Relaxed structures: P-3m1 Ag2F(10-10) on F-43m AlAs(110)

4 cells of Ag2F(10-10) on 3 of AlAs(110), with [0001] along [001]; the film is strained by +1.2% and −0.8% in the plane and +0.1% along its normal. The learned potential PET-MAD placed the film on the substrate, for up to three pairs of terminations. DFT then relaxed up to 6 Å on each side of the interface, with the rest of the substrate held and the rest of the film rigid, and the same atoms of each slab alone.

The interface (40 Ag, 27 Al, 27 As and 20 F atoms), relaxed in r2SCAN+rVV10:
114
Lattice="0 5.6672 0 -12.0219 0 0 0 0 43.2" pbc="T T F"
As -10.022 4.08 6.795
As -6.015 4.08 6.795
As -2.008 4.08 6.795
Al -8.018 5.238 7.474
Al -4.011 5.238 7.474
Al -0.003 5.238 7.474
Al -10.018 2.849 8.917
Al -6.01 2.849 8.917
Al -2.003 2.849 8.917
As -8.015 1.425 9.03
As -4.008 1.425 9.03
As -0.001 1.425 9.03
As -10.017 4.222 10.994
As -6.01 4.222 10.994
As -2.003 4.222 10.994
Al -12.02 5.653 11.034
Al -8.013 5.653 11.034
Al -4.006 5.653 11.034
As -8.015 1.417 13.016
As -4.007 1.417 13.016
As 0 1.417 13.016
Al -10.018 2.834 13.016
Al -6.011 2.834 13.016
Al -2.004 2.834 13.016
Al -8.015 0 15.02
Al -4.007 0 15.02
Al 0 0 15.02
As -10.018 4.25 15.02
As -6.011 4.25 15.02
As -2.004 4.25 15.02
As -8.015 1.417 17.024
As -4.007 1.417 17.024
As 0 1.417 17.024
Al -10.018 2.834 17.024
Al -6.011 2.834 17.024
Al -2.004 2.834 17.024
Al -8.014 0.003 19.024
Al -0.003 0.003 19.024
As -10.02 4.258 19.028
As -6.013 4.26 19.007
As -2.005 4.26 19.006
Al -4.009 0.003 19.051
As -8.007 1.436 21.018
As -0.013 1.435 21.018
Al -10.021 2.82 21.018
Al -5.978 2.827 20.992
Al -2.042 2.825 20.99
As -4.01 1.4 21.073
As -5.901 4.298 22.915
As -2.125 4.296 22.912
Al -7.949 5.606 22.942
Al -0.076 5.601 22.94
As -10.022 4.279 23.007
Al -4.009 0.341 23.32
F -11.957 0.903 24.387
F -8.093 0.911 24.386
F -5.213 1.107 24.38
F -2.805 1.099 24.385
Ag -4.024 3.419 24.736
Ag -10.038 2.583 24.875
Ag -7.096 3.189 24.884
Ag -0.967 3.171 24.891
Ag -10.053 5.037 25.982
Ag -1.03 5.445 26.389
Ag -7.049 5.452 26.399
Ag -4.038 5.544 26.439
F -10.041 1.395 26.98
Ag -5.526 3.326 27.217
Ag -2.546 3.323 27.221
Ag -11.599 3.236 27.334
Ag -8.495 3.242 27.331
F -7.031 1.495 28.029
F -1.044 1.489 28.025
F -4.04 1.61 27.955
Ag -11.48 5.52 28.884
Ag -8.619 5.522 28.886
Ag -5.522 5.516 28.963
Ag -2.554 5.515 28.962
Ag -10.049 3.348 29.782
Ag -7.038 3.371 29.806
Ag -4.038 3.359 29.795
Ag -1.038 3.37 29.807
F -11.551 1.641 30.625
F -8.546 1.641 30.625
F -5.54 1.641 30.625
F -2.535 1.641 30.625
Ag -10.049 5.569 31.483
Ag -7.043 5.569 31.483
Ag -4.038 5.569 31.483
Ag -1.032 5.569 31.483
Ag -11.553 3.369 32.358
Ag -8.548 3.369 32.358
Ag -5.543 3.369 32.358
Ag -2.537 3.369 32.358
F -10.046 1.851 33.438
F -7.041 1.851 33.438
F -4.035 1.851 33.438
F -1.03 1.851 33.438
Ag -11.555 5.657 33.92
Ag -8.55 5.657 33.92
Ag -5.544 5.657 33.92
Ag -2.538 5.657 33.92
Ag -10.056 3.692 35.195
Ag -7.051 3.692 35.195
Ag -4.045 3.692 35.195
Ag -1.04 3.692 35.195
Ag -10.052 0.552 36.212
Ag -7.046 0.552 36.212
Ag -4.041 0.552 36.212
Ag -1.035 0.552 36.212
F -11.552 2.311 36.383
F -8.546 2.311 36.383
F -5.541 2.311 36.383
F -2.535 2.311 36.383

The strained slab of P-3m1 Ag2F(10-10) alone (40 Ag and 20 F atoms), relaxed in r2SCAN+rVV10:
60
Lattice="0 5.6672 0 -12.0219 0 0 0 0 25.6" pbc="T T F"
F -8.55 0.919 7.047
F -5.543 0.918 7.044
F -11.556 0.926 7.058
F -2.537 0.923 7.052
Ag -10.047 2.689 7.23
Ag -7.046 2.683 7.23
Ag -4.043 2.686 7.23
Ag -1.037 2.692 7.231
Ag -7.046 5.208 8.247
Ag -4.041 5.21 8.249
Ag -10.052 5.212 8.252
Ag -1.036 5.214 8.258
Ag -11.552 3.237 9.508
Ag -8.547 3.236 9.51
Ag -5.543 3.236 9.51
Ag -2.54 3.237 9.51
F -10.051 1.377 10.029
F -7.045 1.374 10.023
F -4.04 1.375 10.026
F -1.035 1.381 10.032
Ag -11.553 5.509 11.057
Ag -8.547 5.509 11.057
Ag -5.542 5.509 11.057
Ag -2.536 5.509 11.058
Ag -10.05 3.351 11.959
Ag -7.045 3.351 11.959
Ag -4.04 3.351 11.959
Ag -1.034 3.35 11.958
F -11.55 1.64 12.791
F -8.545 1.64 12.791
F -5.54 1.64 12.791
F -2.534 1.64 12.791
Ag -10.048 5.569 13.65
Ag -7.042 5.569 13.65
Ag -4.037 5.569 13.65
Ag -1.031 5.569 13.65
Ag -11.553 3.369 14.525
Ag -8.547 3.369 14.525
Ag -5.542 3.369 14.525
Ag -2.536 3.369 14.525
F -10.045 1.851 15.605
F -7.04 1.851 15.605
F -4.034 1.851 15.605
F -1.029 1.851 15.605
Ag -11.554 5.657 16.087
Ag -8.549 5.657 16.087
Ag -5.543 5.657 16.087
Ag -2.538 5.657 16.087
Ag -10.055 3.691 17.361
Ag -7.05 3.691 17.361
Ag -4.044 3.691 17.361
Ag -1.039 3.691 17.361
Ag -10.051 0.552 18.378
Ag -7.045 0.552 18.378
Ag -4.04 0.552 18.378
Ag -1.034 0.552 18.378
F -11.551 2.311 18.549
F -8.545 2.311 18.549
F -5.54 2.311 18.549
F -2.534 2.311 18.549
